Relaxed structures: Pa-3 PdSb2(100) on R-3m NaInSe2(10-14)

4 cells of PdSb2(100) on 5 of NaInSe2(10-14), with [011] along [3-2-1-1]; the film is strained by +0.9% and −3.1% in the plane and +1.2% along its normal. The learned potential PET-MAD placed the film on the substrate, for up to three pairs of terminations. DFT then relaxed up to 6 Å on each side of the interface, with the rest of the substrate held and the rest of the film rigid, and the same atoms of each slab alone.

The interface (40 In, 40 Na, 32 Pd, 64 Sb and 80 Se atoms), relaxed in r2SCAN+rVV10:
256
Lattice="3.9795 8.2879 0 -15.918 8.2879 0 0 0 48" pbc="T T F"
Se -7.953 5.413 6.756
Se -3.973 5.413 6.756
Se 0.006 5.413 6.756
Se -11.932 13.701 6.756
Se -7.953 13.701 6.756
Na -5.964 3.137 6.969
Na -1.984 3.137 6.969
Na -13.922 11.425 6.969
Na -9.943 11.424 6.969
Na -5.964 11.424 6.969
Se -0.001 0.827 7.084
Se -11.94 9.115 7.084
Se -7.96 9.115 7.084
Se -3.981 9.115 7.084
Se -0.001 9.115 7.084
In -9.944 7.156 7.253
In -5.965 7.156 7.253
In -1.985 7.156 7.253
In 1.995 7.156 7.253
In -9.944 15.444 7.253
In 0.001 0.967 9.847
Na -7.959 5.081 9.788
Na -3.979 5.081 9.788
Na 0 5.081 9.788
In -11.938 9.255 9.847
In -7.958 9.255 9.847
In -3.979 9.255 9.847
In 0.001 9.254 9.847
Na -11.938 13.369 9.788
Na -7.959 13.369 9.788
Se -13.929 7.309 9.904
Se -9.949 7.309 9.904
Se -5.97 7.309 9.904
Se -1.99 7.309 9.904
Se 1.989 7.309 9.904
Se -1.989 2.865 9.953
Se -13.928 11.153 9.953
Se -9.948 11.153 9.953
Se -5.969 11.153 9.953
Se -1.989 11.153 9.953
Se 0 0.954 12.635
Se -11.938 9.242 12.635
Se -7.959 9.242 12.635
Se -3.979 9.242 12.635
Se 0 9.242 12.635
In -1.99 2.878 12.734
Na -9.949 7.022 12.734
Na -5.969 7.022 12.734
Na -1.99 7.022 12.734
Na 1.99 7.022 12.734
In -13.928 11.166 12.734
In -9.949 11.166 12.734
In -5.969 11.166 12.734
In -1.99 11.166 12.734
Na -9.949 15.31 12.734
Se -7.959 4.801 12.833
Se -3.979 4.801 12.833
Se 0 4.801 12.833
Se -11.938 13.089 12.833
Se -7.959 13.089 12.833
Se -1.99 2.865 15.503
Se -13.928 11.153 15.503
Se -9.949 11.153 15.503
Se -5.969 11.153 15.503
Se -1.99 11.153 15.503
Na 0 0.645 15.602
In -7.959 4.789 15.602
In -3.979 4.789 15.602
In 0 4.789 15.602
Na -11.938 8.933 15.602
Na -7.959 8.933 15.602
Na -3.979 8.933 15.602
Na 0 8.933 15.602
In -11.938 13.077 15.602
In -7.959 13.077 15.602
Se -9.949 6.712 15.701
Se -5.969 6.712 15.701
Se -1.99 6.712 15.701
Se 1.99 6.712 15.701
Se -9.949 15 15.701
Se -7.959 4.776 18.371
Se -3.979 4.776 18.371
Se 0 4.776 18.371
Se -11.938 13.064 18.371
Se -7.959 13.064 18.371
Na -1.99 2.556 18.47
In -9.949 6.699 18.47
In -5.969 6.699 18.47
In -1.99 6.699 18.47
In 1.99 6.699 18.47
Na -13.928 10.844 18.47
Na -9.949 10.844 18.47
Na -5.969 10.844 18.47
Na -1.99 10.843 18.47
In -9.949 14.987 18.47
Se 0 0.335 18.569
Se -11.938 8.623 18.569
Se -7.959 8.623 18.569
Se -3.979 8.623 18.569
Se 0 8.623 18.569
Se -9.949 6.687 21.239
Se -5.969 6.687 21.239
Se -1.99 6.687 21.239
Se 1.99 6.687 21.239
Se -9.949 14.975 21.239
In 0 0.322 21.338
Na -7.959 4.466 21.338
Na -3.979 4.466 21.338
Na 0 4.466 21.338
In -11.938 8.61 21.338
In -7.959 8.61 21.338
In -3.979 8.61 21.338
In 0 8.61 21.338
Na -11.938 12.754 21.338
Na -7.959 12.754 21.338
Se -1.99 2.246 21.437
Se -13.928 10.534 21.437
Se -9.949 10.534 21.437
Se -5.969 10.534 21.437
Se -1.99 10.534 21.437
Se 0.016 0.306 24.127
Se -11.924 8.621 24.112
Se -7.997 8.619 24.094
Se -3.969 8.594 24.086
Se -0.007 8.577 24.09
In -2.019 2.208 24.215
Se -7.99 4.227 24.229
Na -9.957 6.383 24.195
Na -1.99 6.386 24.236
Na 1.972 6.417 24.204
In -13.963 10.528 24.234
In -9.944 10.546 24.208
In -5.922 10.505 24.153
In -1.977 10.505 24.18
Na -9.966 14.698 24.182
Se -4.002 4.172 24.26
Se 0.021 4.174 24.323
Na -5.951 6.4 24.304
Se -11.93 12.478 24.258
Se -7.963 12.494 24.269
Se -2.081 2.168 26.901
In -7.95 4.229 26.897
Na -11.893 8.247 26.911
Na -7.94 8.236 26.915
Se -5.915 10.426 26.871
Se -2.05 10.556 26.932
In -7.888 12.342 26.934
In -11.929 12.43 26.935
In -0.141 4.126 27.039
In -3.987 4.317 26.975
Se -13.884 10.578 27.006
Se -1.972 6.152 27.127
Se -9.921 10.581 27.071
Se 2.122 6.134 27.248
Na -0.067 8.315 27.238
Na 0.048 0.148 27.265
Se -6.083 6.074 27.298
Se -9.917 14.312 27.265
Na -3.992 8.224 27.36
Se -10.03 5.746 27.783
Sb -0.509 4.006 29.928
Sb -3.919 4.181 29.898
Sb 1.981 6.266 29.943
Sb -8.48 8.215 29.924
Sb -11.876 8.4 29.924
Sb -10.493 14.322 29.943
Sb -2.588 10.2 30.009
Sb -5.989 10.417 30.025
Pd -10.277 6.464 30.712
Pd -12.34 12.648 30.688
Pd -2.343 2.326 30.786
Pd -6.358 4.39 30.799
Pd -0.427 6.48 30.791
Pd -14.31 8.527 30.782
Pd -4.395 8.512 30.812
Pd -8.388 10.652 30.88
Sb -2.928 6.412 31.362
Sb -6.394 6.971 31.388
Sb 3.09 8.533 31.36
Sb -0.366 9.04 31.362
Sb -10.899 10.588 31.393
Sb -14.31 11.11 31.39
Sb -4.878 12.653 31.432
Sb -8.306 13.211 31.371
Sb -9.597 7.577 33.021
Sb -1.642 3.423 33.111
Sb -5.104 3.926 33.1
Sb 0.849 5.968 33.119
Sb -13.046 8.066 33.084
Sb -3.611 9.705 33.07
Sb -7.048 10.126 33.114
Sb -11.612 13.81 33.055
Pd 0.861 3.41 33.91
Pd -3.145 5.516 33.878
Pd -7.105 7.567 33.901
Pd 2.819 7.577 33.888
Pd -1.126 9.645 33.898
Pd -11.093 9.66 33.886
Pd -5.116 11.754 33.932
Pd -9.107 13.795 33.878
Sb -7.097 5.04 34.745
Sb -10.566 5.526 34.731
Sb -1.144 7.097 34.735
Sb -4.583 7.608 34.72
Sb -15.069 9.156 34.724
Sb -9.092 11.246 34.72
Sb -12.537 11.74 34.733
Sb 1.376 9.642 34.764
Sb -0.151 3.989 36.318
Sb -3.608 4.483 36.313
Sb 2.362 6.555 36.313
Sb -8.11 8.133 36.318
Sb -11.567 8.627 36.313
Sb -2.14 10.205 36.318
Sb -5.597 10.699 36.313
Sb -10.099 14.349 36.318
Pd -2.166 2.417 37.155
Pd -6.13 4.455 37.151
Pd -0.161 6.527 37.151
Pd -10.125 6.561 37.155
Pd -14.089 8.599 37.151
Pd -4.156 8.633 37.155
Pd -8.12 10.671 37.151
Pd -12.115 12.777 37.155
Sb -0.669 0.383 38.019
Sb -8.628 4.527 38.019
Sb -2.659 6.599 38.019
Sb -6.086 7.001 38.011
Sb -0.117 9.073 38.011
Sb -10.618 10.743 38.019
Sb -14.045 11.145 38.011
Sb -8.076 13.217 38.011
Sb -2.1 3.31 39.699
Sb -5.542 3.808 39.705
Sb 0.427 5.879 39.705
Sb -10.059 7.454 39.699
Sb -13.501 7.951 39.705
Sb -4.09 9.526 39.699
Sb -7.532 10.023 39.705
Sb -12.049 13.67 39.699
Pd 0.461 3.296 40.185
Pd -3.555 5.441 40.2
Pd -7.498 7.44 40.185
Pd 2.415 7.513 40.2
Pd -1.529 9.512 40.185
Pd -11.514 9.585 40.2
Pd -5.544 11.657 40.2
Pd -9.488 13.656 40.185
Sb 0.258 0.862 41.194
Sb -7.701 5.006 41.194
Sb -1.732 7.078 41.194
Sb -5.097 7.319 41.245
Sb 0.873 9.391 41.245
Sb -9.691 11.222 41.194
Sb -13.056 11.463 41.245
Sb -7.086 13.535 41.245

The strained slab of Pa-3 PdSb2(100) alone (32 Pd and 64 Sb atoms), relaxed in r2SCAN+rVV10:
96
Lattice="3.9795 8.2879 0 -15.918 8.2879 0 0 0 25.6" pbc="T T F"
Sb -0.874 3.922 7.197
Sb -4.244 4.13 7.159
Sb 1.725 6.202 7.159
Sb -8.833 8.066 7.197
Sb -12.203 8.274 7.159
Sb -2.864 10.138 7.197
Sb -6.234 10.346 7.159
Sb -10.823 14.282 7.197
Pd -2.665 2.272 8.16
Pd -6.637 4.293 8.16
Pd -10.624 6.416 8.16
Pd -0.668 6.365 8.16
Pd -14.596 8.437 8.16
Pd -4.655 8.488 8.16
Pd -8.627 10.509 8.16
Pd -12.614 12.632 8.16
Sb 1.309 2.735 8.623
Sb -3.211 6.353 8.644
Sb -6.65 6.879 8.623
Sb 2.758 8.425 8.644
Sb -0.681 8.951 8.623
Sb -11.171 10.497 8.644
Sb -5.201 12.569 8.644
Sb -8.64 13.095 8.623
Sb -1.693 3.459 10.319
Sb -5.146 3.887 10.316
Sb 0.824 5.959 10.316
Sb -9.652 7.603 10.319
Sb -13.105 8.031 10.316
Sb -3.682 9.675 10.319
Sb -7.135 10.103 10.316
Sb -11.642 13.819 10.319
Pd 0.785 3.394 11.166
Pd -3.22 5.501 11.167
Pd -7.174 7.538 11.166
Pd 2.75 7.573 11.167
Pd -11.179 9.645 11.167
Pd -1.205 9.61 11.166
Pd -5.21 11.717 11.167
Pd -9.164 13.754 11.166
Sb -7.163 4.997 11.985
Sb -1.194 7.068 11.985
Sb -4.65 7.585 11.991
Sb -15.122 9.14 11.985
Sb 1.319 9.656 11.991
Sb -9.153 11.212 11.985
Sb -12.609 11.729 11.991
Sb -6.64 13.8 11.991
Sb -0.204 3.966 13.586
Sb -3.661 4.461 13.581
Sb 2.308 6.533 13.581
Sb -8.163 8.11 13.586
Sb -11.62 8.605 13.581
Sb -2.194 10.182 13.586
Sb -5.651 10.677 13.581
Sb -10.153 14.326 13.586
Pd -2.22 2.395 14.423
Pd -6.183 4.432 14.419
Pd -10.179 6.539 14.423
Pd -0.214 6.504 14.419
Pd -14.142 8.576 14.419
Pd -4.21 8.611 14.423
Pd -8.173 10.648 14.419
Pd -12.169 12.755 14.423
Sb -2.713 6.577 15.287
Sb -6.14 6.978 15.279
Sb 3.257 8.649 15.287
Sb -0.171 9.05 15.279
Sb -10.672 10.721 15.287
Sb -14.099 11.122 15.279
Sb -4.702 12.793 15.287
Sb -8.13 13.194 15.279
Sb -2.154 3.288 16.967
Sb -5.596 3.785 16.973
Sb 0.374 5.857 16.973
Sb -10.113 7.432 16.967
Sb -13.555 7.929 16.973
Sb -4.144 9.504 16.967
Sb -7.585 10.001 16.973
Sb -12.103 13.648 16.967
Pd 0.407 3.274 17.453
Pd -3.608 5.419 17.469
Pd -7.552 7.418 17.453
Pd 2.361 7.491 17.469
Pd -1.583 9.489 17.453
Pd -11.567 9.563 17.469
Pd -5.598 11.634 17.469
Pd -9.541 13.633 17.453
Sb 0.205 0.839 18.463
Sb -7.754 4.983 18.463
Sb -1.785 7.055 18.463
Sb -5.15 7.297 18.513
Sb 0.819 9.369 18.513
Sb -9.744 11.199 18.463
Sb -13.109 11.441 18.513
Sb -7.14 13.513 18.513
